Relaxed structures: I-42d ZnSnP2(100) on I-42m Cu2WS4(001)

1 cell of ZnSnP2(100) on 2 of Cu2WS4(001), with [010] along [100]; the film is strained by −4.1% and −4.3% in the plane and +4.2% along its normal. The learned potential PET-MAD placed the film on the substrate, for up to three pairs of terminations. DFT then relaxed up to 6 Å on each side of the interface, with the rest of the substrate held and the rest of the film rigid, and the same atoms of each slab alone.

The interface (16 Cu, 32 P, 32 S, 16 Sn, 8 W and 16 Zn atoms), relaxed in r2SCAN+rVV10:
120
Lattice="5.3975 0 0 0 10.7949 0 0 0 57.6" pbc="T T F"
S 1.407 1.408 6.83
S 3.988 3.987 6.83
S 1.407 6.806 6.83
S 3.988 9.384 6.83
Cu 2.697 0 8.13
Cu 0 2.694 8.133
W 2.698 2.698 8.118
Cu 2.697 5.398 8.13
Cu 0 8.092 8.133
W 2.698 8.096 8.118
S 3.982 1.41 9.416
S 1.409 3.984 9.416
S 3.982 6.807 9.416
S 1.409 9.381 9.416
S 1.288 1.288 11.948
S 4.109 4.109 11.948
S 1.288 6.686 11.948
S 4.109 9.507 11.948
W 0 0 13.237
Cu 2.699 0 13.237
Cu 0 2.699 13.237
W 0 5.397 13.237
Cu 2.699 5.397 13.237
Cu 0 8.096 13.237
S 4.109 1.288 14.526
S 1.288 4.109 14.526
S 4.109 6.686 14.526
S 1.288 9.507 14.526
S 1.411 1.411 17
S 3.987 3.987 17
S 1.411 6.808 17
S 3.987 9.384 17
Cu 2.699 0 18.289
Cu 0 2.699 18.289
W 2.699 2.699 18.289
Cu 2.699 5.397 18.289
Cu 0 8.096 18.289
W 2.699 8.096 18.289
S 3.987 1.411 19.578
S 1.411 3.987 19.578
S 3.987 6.808 19.578
S 1.411 9.384 19.578
S 1.304 1.322 22.017
S 4.113 9.473 21.988
S 1.282 6.632 22.124
S 4.101 4.109 22.152
Cu 5.37 8.079 23.334
W 0.012 10.779 23.254
Cu 2.711 10.782 23.269
Cu 0.028 2.684 23.384
Cu 2.692 5.385 23.451
W 5.39 5.384 23.45
S 4.124 1.225 24.59
S 1.299 9.503 24.552
S 1.278 4.082 24.739
S 4.106 6.713 24.714
P 4.749 9.921 27.227
P 0.872 0.783 27.255
Sn 0.397 7.988 28.63
Sn 2.776 10.703 28.741
Zn 0.297 2.279 28.902
Zn 2.197 6.045 29.051
P 1.305 4.101 29.94
P 3.984 6.973 30.115
P 4.073 1.417 30.24
P 1.399 9.451 30.401
Zn 5.393 0.045 31.61
Sn 5.31 5.46 31.576
Sn 2.641 2.807 31.661
Zn 2.74 8.157 31.723
P 4.066 9.528 33.02
P 1.168 1.42 33.106
P 1.454 6.761 33.083
P 4.038 4.119 33.218
Sn 2.691 0.081 34.577
Zn 5.39 2.78 34.575
Zn 2.69 5.461 34.574
Sn 5.389 8.156 34.576
P 1.342 4.121 35.931
P 4.18 1.423 36.041
P 3.899 6.817 36.042
P 1.339 9.516 36.153
Zn 5.389 0.063 37.509
Sn 2.69 2.759 37.511
Sn 5.389 5.478 37.511
Zn 2.691 8.178 37.51
P 4.041 9.518 38.865
P 1.201 1.419 38.977
P 1.481 6.82 38.976
P 4.038 4.119 39.088
Sn 2.691 0.081 40.446
Zn 5.39 2.78 40.445
Zn 2.69 5.461 40.444
Sn 5.389 8.156 40.446
P 1.342 4.121 41.8
P 4.18 1.423 41.911
P 3.899 6.817 41.912
P 1.339 9.516 42.023
Zn 5.389 0.063 43.379
Sn 2.69 2.759 43.381
Sn 5.389 5.478 43.381
Zn 2.691 8.178 43.38
P 4.041 9.518 44.735
P 1.201 1.419 44.847
P 1.481 6.82 44.846
P 4.038 4.119 44.958
Sn 2.735 0.082 46.343
Zn 5.362 2.787 46.277
Zn 2.688 5.456 46.332
Sn 0.017 8.19 46.312
P 1.286 4.097 47.592
P 3.994 6.808 47.744
P 4.064 1.58 47.817
P 1.384 9.495 47.994
Zn 0.471 0.65 48.851
Zn 2.389 7.674 49.121
Sn 2.27 2.607 49.341
Sn 5.291 5.312 49.283
P 3.304 4.542 50.803
P 1.798 6.177 50.779

The strained slab of I-42d ZnSnP2(100) alone (32 P, 16 Sn and 16 Zn atoms), relaxed in r2SCAN+rVV10:
64
Lattice="5.3975 0 0 0 10.7949 0 0 0 38.4" pbc="T T F"
P 0.866 0.762 7.411
P 4.757 9.914 7.393
Sn 0.391 7.993 8.856
Sn 2.777 10.698 8.921
Zn 0.307 2.249 9.091
Zn 2.185 6.048 9.314
P 1.294 4.085 10.155
P 3.984 6.977 10.35
P 4.074 1.405 10.436
P 1.402 9.466 10.604
Zn 5.39 0.047 11.824
Sn 5.308 5.452 11.798
Sn 2.645 2.795 11.866
Zn 2.729 8.165 11.94
P 4.063 9.529 13.237
P 1.167 1.419 13.32
P 1.451 6.762 13.3
P 4.029 4.112 13.434
Sn 2.682 0.074 14.793
Zn 5.381 2.774 14.791
Zn 2.681 5.454 14.79
Sn 5.38 8.15 14.792
P 1.333 4.114 16.147
P 4.171 1.416 16.257
P 3.89 6.81 16.259
P 1.33 9.51 16.369
Zn 5.38 0.057 17.725
Sn 2.681 2.753 17.727
Sn 5.38 5.472 17.728
Zn 2.682 8.172 17.726
P 4.032 9.512 19.082
P 1.191 1.413 19.193
P 1.472 6.814 19.192
P 4.029 4.112 19.304
Sn 2.682 0.074 20.663
Zn 5.381 2.774 20.661
Zn 2.681 5.454 20.66
Sn 5.38 8.15 20.662
P 1.333 4.114 22.017
P 4.171 1.416 22.127
P 3.89 6.81 22.128
P 1.33 9.51 22.239
Zn 5.38 0.057 23.595
Sn 2.681 2.753 23.597
Sn 5.38 5.472 23.598
Zn 2.682 8.172 23.596
P 4.032 9.512 24.951
P 1.191 1.413 25.063
P 1.472 6.814 25.062
P 4.029 4.112 25.174
Zn 5.353 2.78 26.493
Zn 2.678 5.449 26.548
Sn 0.008 8.184 26.529
Sn 2.725 0.075 26.559
P 1.276 4.09 27.808
P 4.055 1.573 28.034
P 3.984 6.801 27.961
P 1.375 9.489 28.21
Zn 0.462 0.644 29.067
Zn 2.38 7.668 29.337
Sn 5.282 5.306 29.5
Sn 2.261 2.601 29.558
P 3.294 4.536 31.019
P 1.789 6.17 30.996
